Relaxed point defects in SiCs2I6 (Fm-3m)

Each is one defect in a periodic cell, named by the atoms that it adds and removes. Nearby atoms may have rearranged, and its site needn't be the most stable one. Unless it was free, the lattice is the bulk crystal's, which may come from another functional.

One interstitial H atom (Cs12HI36Si6, charge +1), loosely relaxed in r2SCAN:
55
Lattice="11.5912 -5.7956 5.7956 11.5912 5.7956 -5.7956 5.7956 11.5912 5.7956" pbc="T T T"
I 11.515 5.716 -3.162
Cs 8.612 2.834 -2.823
Cs 14.465 2.872 -2.756
Cs 14.567 8.718 -2.781
I 14.291 11.599 -0.056
I 8.861 0.005 0.018
Si 11.552 -0.001 0.018
I 14.249 0.006 0.006
I 20.189 0.095 0.019
I 11.545 2.696 0.032
I 5.746 3.131 0.021
I 20.079 5.73 0.043
I 8.455 5.806 -0.022
I 14.671 5.812 0.045
Si 17.381 5.785 0.05
I 17.432 8.483 0.033
I 11.599 8.886 -0.015
I 17.315 14.756 -0.003
I 17.337 3.085 0.051
I 11.61 11.591 2.628
I 11.566 -0.013 2.714
I 5.77 5.813 2.693
I 17.37 5.776 2.731
I 23.138 11.643 2.677
Cs 8.691 8.66 2.76
Cs 8.657 -2.82 2.866
Cs 8.637 2.892 2.901
Cs 14.433 2.886 2.897
Cs 14.511 8.698 2.862
Cs 20.228 8.701 2.92
Cs 20.218 2.959 2.987
I 17.333 -0.004 3.094
I 11.544 5.81 3.119
I 23.155 5.778 3.06
I 17.34 11.613 3.114
I 5.788 -0.022 3.164
Si 23.187 5.79 5.748
I 23.187 8.491 5.736
I 11.835 -3.316 5.803
I 14.636 -0.013 5.799
Si 17.346 0.01 5.789
I 17.328 2.707 5.777
I 11.458 3.073 5.817
Si 11.534 5.719 5.791
I 14.219 5.749 5.782
I 20.475 5.805 5.788
I 8.863 5.936 5.799
I 11.71 8.546 5.765
I 17.35 8.891 5.793
H 10.107 10.141 5.779
I 9.102 11.507 5.786
Si 28.488 11.54 5.798
Cs 14.398 2.822 8.606
Cs 20.339 8.729 8.573
I 17.277 5.76 8.953

One interstitial H atom (Cs12HI36Si6, charge -1), loosely relaxed in r2SCAN:
55
Lattice="11.5912 -5.7956 5.7956 11.5912 5.7956 -5.7956 5.7956 11.5912 5.7956" pbc="T T T"
Cs 8.732 3.002 -2.997
I 11.645 5.802 -3.006
Cs 14.468 2.906 -2.903
Cs 14.458 8.719 -2.913
I 2.836 -0.017 0.015
I 8.897 0.01 -0.009
Si 11.593 0.01 -0.009
I 14.299 0.012 -0.009
I 19.698 0.019 -0.016
H 21.91 0.002 -0.001
I 11.594 2.702 -0.015
I 5.792 3.112 -0.024
I 17.417 3.16 0.002
I 8.503 5.809 -0.024
I 14.702 5.828 -0.005
Si 17.398 5.821 -0.01
I 20.104 5.834 -0.023
I 17.395 8.518 -0.033
I 11.597 8.919 -0.015
I 14.297 11.612 -0.012
I 17.44 14.598 -0.004
I 23.213 11.593 2.638
I 11.599 0.006 2.681
I 5.805 5.81 2.677
I 17.417 5.836 2.695
I 11.592 11.617 2.688
Cs 20.369 2.84 2.807
Cs 14.466 -2.895 2.9
Cs 8.693 2.918 2.865
Cs 14.52 2.921 2.894
Cs 8.666 8.709 2.875
Cs 14.488 8.726 2.877
Cs 20.314 8.702 2.877
Cs 8.776 -2.967 2.969
I 5.812 0.018 3.075
I 17.389 0.038 3.114
I 11.6 5.826 3.075
I 23.203 5.812 3.067
I 17.39 11.607 3.095
I 11.667 -3.01 5.793
I 14.688 0.041 5.806
Si 17.378 0.033 5.779
I 17.415 2.733 5.788
I 11.622 3.101 5.759
I 8.907 5.802 5.764
Si 11.604 5.806 5.772
I 14.311 5.817 5.756
I 20.482 5.795 5.764
Si 23.171 5.817 5.768
I 11.611 8.515 5.777
I 23.186 8.482 5.769
I 17.395 8.911 5.79
Si 6.048 11.584 5.8
Cs 14.571 2.989 8.754
I 17.46 5.796 8.809

One interstitial H atom (Cs12HI36Si6, atomic moments summing to 0.6 μB), relaxed in r2SCAN:
55
Lattice="11.5912 -5.7956 5.7956 11.5912 5.7956 -5.7956 5.7956 11.5912 5.7956" pbc="T T T"
I 11.645 5.798 -3.076
Cs 8.706 2.904 -2.901
Cs 14.499 2.879 -2.878
Cs 14.502 8.741 -2.882
Si 0.363 0.003 -0.001
I 2.906 0.001 0.001
I 8.897 0.01 -0.009
Si 11.595 0.012 -0.012
I 14.296 0.013 -0.012
I 19.957 0.01 -0.006
H 21.731 0.01 -0.01
I 11.592 2.705 -0.015
I 5.803 3.12 -0.016
I 17.381 3.131 -0.01
I 8.499 5.813 -0.043
I 14.704 5.82 -0.016
Si 17.397 5.82 -0.015
I 20.096 5.81 -0.03
I 17.407 8.511 -0.032
I 11.618 8.916 -0.008
I 14.292 11.634 -0.015
I 17.44 14.67 0.002
I 11.596 0.01 2.682
I 5.824 5.803 2.677
I 17.398 5.822 2.68
I 11.597 11.608 2.681
I 23.175 11.603 2.67
Cs 8.723 -2.876 2.877
Cs 14.49 -2.858 2.861
Cs 8.703 2.914 2.875
Cs 14.497 2.925 2.888
Cs 20.313 2.928 2.893
Cs 8.708 8.678 2.853
Cs 14.499 8.716 2.881
Cs 20.292 8.707 2.873
I 5.814 0.022 3.083
I 17.346 0.036 3.092
I 11.612 5.825 3.085
I 23.184 5.824 3.082
I 17.387 11.605 3.091
I 11.654 -3.067 5.788
I 14.693 0.018 5.801
Si 17.386 0.025 5.781
I 17.395 2.721 5.773
I 11.6 3.116 5.776
I 8.909 5.812 5.773
Si 11.601 5.811 5.775
I 14.3 5.824 5.782
I 20.487 5.797 5.786
Si 23.179 5.812 5.777
I 11.613 8.509 5.772
I 23.145 8.501 5.764
I 17.392 8.91 5.786
Cs 14.517 2.904 8.668
I 17.448 5.8 8.865
